Relaxed point defects in Cd2SrHgGeS6 (Cc)

Each is one defect in a periodic cell, named by the atoms that it adds and removes. Nearby atoms may have rearranged, and its site needn't be the most stable one. Unless it was free, the lattice is the bulk crystal's, which may come from another functional.

Ge in place of one Sr atom (Cd12Ge7Hg6S36Sr5, charge +2), loosely relaxed in r2SCAN:
66
Lattice="-3.9619 0 11.9045 6.535 -10.9441 0.0114 6.535 10.9441 0.0114" pbc="T T T"
S 6.664 9.358 0.048
Cd 7.528 4.281 0.121
S 6.766 1.899 0.191
Hg 2.416 -2.296 0.402
S 3.331 0.368 1.849
S 9.735 4.048 1.81
Cd 5.741 -6.566 1.86
S 9.796 -3.387 1.91
S 6.833 5.847 2.088
Cd 5.685 8.265 2.141
S 6.7 -8.943 2.274
S 6.706 -1.774 2.321
Cd 5.845 0.719 2.26
S 3.299 4.048 2.334
S 3.586 -3.269 2.383
S 9.93 0.239 2.355
Ge 2.398 -5.071 2.791
Ge 8.875 -1.605 2.843
Ge 2.337 2.122 2.772
Sr 9.165 2.48 4.239
S 6.265 -5.811 4.282
Sr 2.71 -1.133 4.449
S -0.084 -2.035 4.463
Sr 2.469 6.096 4.475
S 6.468 1.502 4.59
S 2.424 -5.436 5.019
S 2.377 1.82 4.985
S 9.019 -1.898 5.079
Hg 6.596 6.586 5.351
Hg 0.016 3.016 5.631
Cd 4.801 -4.525 5.919
Hg 6.938 -0.602 5.952
Cd 4.677 2.608 5.975
S 4.76 5.138 6.049
Cd 4.735 10.071 5.99
S 4.854 -2.016 6.24
S 4.527 -9.292 6.275
S 1.439 -0.597 7.634
S 1.631 6.793 7.606
S 1.377 3.208 7.896
Cd 4.116 6.318 8.177
Cd 3.918 -7.901 8.336
S 4.925 -5.511 8.305
S 1.462 -4.067 8.308
Cd 3.942 -0.846 8.295
S 8.005 0.005 8.284
S 7.822 3.642 8.337
S 4.772 8.851 8.278
S 4.673 1.714 8.392
Ge 0.59 5.097 8.605
Ge 0.381 -2.168 8.782
Ge 6.806 1.68 9.029
Ge 0.829 -5.607 9.837
Sr 7.306 -2.507 9.958
Sr 0.909 1.201 9.995
S 5.218 5.604 10.368
S -1.873 2.066 10.515
S 4.571 -1.696 10.567
S 1.01 5.403 10.795
S 0.58 -1.653 10.951
S 6.954 1.906 11.206
S 2.35 -5.442 11.483
Cd 2.754 -9.978 11.842
Hg -0.851 3.935 11.771
Cd 2.724 -2.878 11.887
Hg 4.905 0.43 11.893

Ge in place of one Sr atom (Cd12Ge7Hg6S36Sr5, charge +1, atomic moments summing to 0.7 μB), relaxed in r2SCAN:
66
Lattice="-3.9619 0 11.9045 6.535 -10.9441 0.0114 6.535 10.9441 0.0114" pbc="T T T"
Cd 6.773 -2.849 0.026
Hg 2.408 -2.705 0.075
Cd 7.453 4.349 0.103
S 6.699 9.275 0.122
S 6.795 1.935 0.183
S 3.373 0.461 1.751
S 9.812 4.063 1.784
Cd 5.831 -6.547 1.945
S 9.848 -3.354 1.887
S 3.165 4.152 2.228
S 6.811 5.73 2.206
Cd 5.774 8.158 2.226
S 6.711 -8.988 2.283
S 3.5 -3.271 2.341
S 6.752 -1.718 2.342
S 9.966 0.283 2.303
Cd 5.874 0.771 2.264
Ge 2.356 2.181 2.72
Ge 2.415 -5.11 2.802
Ge 8.936 -1.566 2.816
Sr 9.214 2.473 4.201
Sr 2.696 -1.077 4.312
S 6.324 -5.813 4.359
S -0.023 -2.122 4.546
Sr 2.511 6.135 4.451
S 6.509 1.517 4.599
S 2.472 1.861 4.942
S 2.507 -5.496 5.025
S 9.061 -1.852 5.053
Hg 6.773 6.524 5.592
Hg 0.161 3.008 5.696
Cd 4.83 -4.492 5.925
Hg 6.931 -0.626 5.946
Cd 4.745 2.688 5.979
Cd 4.804 10.052 6.001
S 4.753 5.214 6.12
S 4.62 -9.314 6.175
S 4.795 -1.981 6.157
S 1.534 6.816 7.643
S 1.424 -0.527 7.708
S 1.363 3.197 8.02
S 7.818 3.528 8.062
Cd 3.841 -8.008 8.212
S 4.863 -5.593 8.247
Cd 4.013 6.389 8.235
S 1.401 -4.122 8.338
Cd 3.928 -0.827 8.25
S 7.967 -0.153 8.292
S 4.737 1.685 8.345
S 4.793 8.891 8.307
Ge 0.516 5.1 8.652
Ge 0.421 -2.175 8.787
Ge 6.887 1.645 8.927
Ge 0.823 -5.788 9.925
Sr 7.275 -2.574 10.098
Sr 0.751 1.214 10.162
S 4.571 -1.632 10.538
S -2.02 2.089 10.463
S 5.007 5.817 10.504
S 0.774 5.394 10.855
S 0.616 -1.714 10.967
S 7.011 1.954 11.111
Hg 5.104 -6.723 11.679
S 2.592 -5.392 11.662
Hg 4.946 0.525 11.827
Cd 2.743 -10.062 11.855

Ge in place of one Hg atom (Cd12Ge7Hg5S36Sr6, charge +2), relaxed in r2SCAN:
66
Lattice="-3.9619 0 11.9045 6.535 -10.9441 0.0114 6.535 10.9441 0.0114" pbc="T T T"
Cd 6.668 -10.047 0.065
S 7.018 -5.399 0.127
Cd 6.955 4.398 0.145
S 6.802 9.352 0.14
S 6.676 1.934 0.166
S 9.976 -3.214 1.728
S 3.365 0.375 1.718
S 9.967 4.131 1.704
S 3.261 4.023 1.954
S 9.944 0.398 2.234
Cd 5.928 8.185 2.221
Cd 5.884 -6.513 2.281
S 3.404 -3.206 2.272
S 6.807 -1.749 2.338
Cd 5.88 0.712 2.261
S 6.789 5.672 2.329
S 6.701 -8.999 2.375
Ge 2.355 2.079 2.667
Ge 2.449 -5.102 2.755
Ge 8.996 -1.495 2.756
Sr 2.72 6.196 4.212
Sr 2.655 -1.079 4.335
Sr 9.241 2.503 4.263
S 6.565 -5.776 4.565
S -0.022 -2.137 4.56
S 6.55 1.464 4.553
S 2.619 1.971 4.872
S 2.574 -5.512 4.956
S 9.134 -1.854 4.976
Hg 0.336 2.936 5.81
Hg 6.887 6.608 5.816
Cd 4.817 -4.492 5.894
Hg 6.942 -0.714 5.874
Cd 4.958 2.788 6
Cd 4.84 10.049 6.023
S 4.781 -1.996 6.086
S 4.743 5.289 6.09
S 4.747 -9.312 6.203
S 1.387 -0.43 7.715
S 7.885 3.252 7.76
S 7.868 -4.087 7.876
Cd 3.89 -0.816 8.139
Cd 3.842 -7.986 8.154
S 4.689 -5.564 8.245
S 1.425 -4.105 8.175
S 1.312 3.213 8.249
Cd 3.864 6.465 8.156
S 7.977 -0.402 8.255
S 4.779 1.652 8.279
S 4.808 8.924 8.326
Ge 0.474 -2.216 8.678
Ge 6.963 1.471 8.715
Ge 0.304 5.085 8.672
Sr 0.627 1.042 10.248
Sr 0.624 -6.13 10.262
Sr 7.229 -2.513 10.331
S 4.565 -1.481 10.465
S 4.418 5.788 10.522
S -2.012 2.467 10.697
S 0.644 -1.932 10.918
S 7.088 1.876 10.936
S 0.302 5.35 10.995
Ge 4.953 -6.578 11.815
Hg -1.596 -3.004 11.797
Hg 4.894 0.675 11.788
Cd 2.949 -2.723 11.9

Ge in place of one Hg atom (Cd12Ge7Hg5S36Sr6, charge +1, atomic moments summing to 0.7 μB), relaxed in r2SCAN:
66
Lattice="-3.9619 0 11.9045 6.535 -10.9441 0.0114 6.535 10.9441 0.0114" pbc="T T T"
Cd 6.725 -10.067 0.029
Cd 6.816 -2.762 0.011
Cd 6.913 4.466 0.096
S 6.76 9.32 0.149
S 6.799 -5.337 0.202
S 6.709 1.97 0.174
S 9.944 -3.225 1.729
S 3.364 0.389 1.724
S 9.913 4.093 1.754
S 3.23 4.059 1.924
Cd 5.9 8.149 2.231
S 6.719 -8.981 2.338
Cd 5.842 -6.502 2.296
S 3.378 -3.218 2.28
S 6.786 -1.704 2.335
S 9.928 0.394 2.261
Cd 5.873 0.759 2.251
S 6.779 5.66 2.349
Ge 2.372 2.134 2.64
Ge 2.434 -5.117 2.778
Ge 8.975 -1.501 2.754
Sr 2.699 6.14 4.193
Sr 2.661 -1.064 4.324
Sr 9.215 2.517 4.293
S 6.53 -5.777 4.59
S -0.014 -2.141 4.559
S 6.533 1.457 4.569
S 2.61 1.966 4.862
S 2.583 -5.496 4.989
S 9.126 -1.883 4.971
Hg 0.344 2.946 5.821
Hg 6.894 6.604 5.832
Hg 6.933 -0.734 5.865
Cd 4.829 -4.519 6.006
Cd 4.913 2.78 5.988
Cd 4.833 10.053 5.991
S 4.763 -2.009 6.112
S 4.749 5.289 6.085
S 4.749 -9.311 6.177
S 1.394 -0.409 7.704
S 7.926 3.239 7.74
S 7.906 -4.071 7.768
Cd 3.874 -8.083 8.219
S 1.418 -4.073 8.2
Cd 3.885 -0.825 8.173
S 7.959 -0.415 8.248
S 1.391 3.215 8.211
Cd 3.876 6.472 8.156
S 4.785 -5.635 8.345
S 4.795 1.641 8.275
S 4.808 8.927 8.294
Ge 0.466 -2.176 8.686
Ge 6.981 1.477 8.711
Ge 0.445 5.108 8.706
Sr 0.647 1.092 10.242
Sr 0.66 -6.162 10.25
Sr 7.218 -2.552 10.287
S 4.53 -1.516 10.502
S 4.491 5.798 10.507
S -2.022 2.323 10.653
S 0.596 -1.853 10.917
S 7.089 1.842 10.933
S 0.595 5.396 10.965
Ge 4.922 -6.48 11.679
Hg -1.611 -2.985 11.796
Hg 4.892 0.662 11.792

Ge in place of one Cd atom (Cd11Ge7Hg6S36Sr6, charge +2), relaxed in r2SCAN:
66
Lattice="-3.9619 0 11.9045 6.535 -10.9441 0.0114 6.535 10.9441 0.0114" pbc="T T T"
Cd 6.743 -2.731 0.147
S 6.695 1.989 0.151
S 6.681 9.335 0.221
S 6.772 -5.393 0.496
S 3.229 0.514 1.734
S 3.732 -6.811 1.824
S 9.891 -3.234 1.827
S 6.707 -8.661 2.244
S 3.478 -3.159 2.201
S 9.906 0.445 2.238
Cd 5.793 0.817 2.21
Ge 5.942 -6.497 2.263
S 3.454 4.155 2.299
S 6.955 5.554 2.267
Cd 5.858 8.022 2.267
S 6.757 -1.635 2.414
Ge 2.554 -5.025 2.756
Ge 8.97 -1.448 2.781
Ge 2.44 2.295 2.764
S 6.408 -5.882 4.325
Sr 2.711 -1.105 4.288
Sr 9.079 2.512 4.278
Sr 2.584 6.242 4.364
S 0.018 -2.159 4.542
S 6.4 1.496 4.554
S 2.602 -5.482 4.943
S 9.099 -1.78 5.003
S 2.54 1.867 4.954
Cd 4.804 -4.494 5.926
Hg 6.904 -0.633 5.87
Hg 6.911 6.615 5.86
Hg 0.336 2.494 6.005
Cd 4.843 9.999 5.981
S 4.626 -9.35 6.108
S 4.793 -2.009 6.12
Cd 4.856 2.815 6.064
S 4.763 5.312 6.064
S 7.945 -4.101 7.624
S 1.401 -0.445 7.699
S 7.85 3.272 7.735
Cd 3.796 -8.076 8.16
S 4.821 -5.675 8.189
S 1.473 -4.069 8.204
Cd 3.884 -0.884 8.207
S 7.995 -0.341 8.222
S 1.487 3.229 8.201
Cd 3.917 6.455 8.159
S 4.749 1.607 8.305
S 4.809 8.93 8.301
Ge 0.464 5.108 8.624
Ge 0.464 -2.199 8.695
Ge 6.938 1.499 8.727
Sr 7.243 -2.494 10.171
Sr 0.666 1.088 10.199
Sr 0.742 -6.136 10.285
S 4.498 -1.608 10.543
S -2.055 2.169 10.475
S 4.565 5.798 10.503
S 0.598 5.511 10.849
S 0.579 -1.859 10.927
S 7.044 1.86 10.947
Hg -1.709 -2.905 11.72
Cd 2.755 -10.063 11.83
Hg 4.845 0.599 11.771
Hg -1.405 4.172 11.808
Cd 2.852 4.493 11.818

Ge in place of one Cd atom (Cd11Ge7Hg6S36Sr6, charge +1, atomic moments summing to 0.7 μB), relaxed in r2SCAN:
66
Lattice="-3.9619 0 11.9045 6.535 -10.9441 0.0114 6.535 10.9441 0.0114" pbc="T T T"
Cd 6.807 -2.755 0.032
S 6.732 -5.307 0.175
S 6.72 1.999 0.16
S 6.703 9.325 0.211
S 3.284 0.487 1.735
S 3.648 -6.865 1.837
S 9.891 -3.264 1.82
S 3.471 -3.215 2.216
Cd 5.822 0.805 2.212
S 6.7 -8.762 2.288
Ge 5.972 -6.454 2.271
S 6.776 -1.647 2.334
S 9.921 0.416 2.253
S 3.34 4.148 2.282
S 6.919 5.591 2.301
Cd 5.851 8.038 2.251
Ge 2.548 -5.096 2.764
Ge 8.97 -1.478 2.766
Ge 2.409 2.247 2.754
Sr 2.691 -1.128 4.263
Sr 9.159 2.51 4.318
Sr 2.572 6.209 4.38
S -0.006 -2.154 4.538
S 6.457 1.496 4.542
S 6.423 -5.945 4.557
S 2.54 1.821 4.95
S 2.601 -5.48 4.971
S 9.085 -1.799 4.992
Hg 6.875 -0.664 5.841
Hg 6.907 6.612 5.833
Hg 0.342 2.762 5.946
Cd 4.822 -4.517 6.006
Cd 4.829 2.784 5.989
Cd 4.832 10.018 5.98
S 4.7 -9.35 6.137
S 4.758 -2.015 6.121
S 4.762 5.293 6.086
S 7.94 -4.093 7.662
S 1.386 -0.418 7.703
S 7.899 3.243 7.693
Cd 3.836 -8.125 8.192
S 1.449 -4.048 8.184
Cd 3.872 -0.83 8.189
S 7.972 -0.38 8.2
S 1.458 3.238 8.232
Cd 3.905 6.446 8.175
S 4.813 -5.684 8.279
S 4.781 1.64 8.277
S 4.801 8.917 8.288
Ge 0.457 -2.175 8.695
Ge 6.969 1.489 8.698
Ge 0.465 5.124 8.69
Sr 0.685 -6.158 10.193
Sr 7.251 -2.512 10.19
Sr 0.663 1.097 10.232
S 4.541 -1.525 10.514
S -2.029 2.161 10.511
S 4.539 5.802 10.524
S 0.584 -1.838 10.921
S 7.091 1.856 10.918
S 0.593 5.504 10.913
Hg 4.959 -6.616 11.774
Hg -1.666 -2.917 11.755
Hg 4.893 0.665 11.784
Cd 2.795 -10.055 11.886
Cd 2.844 4.507 11.879
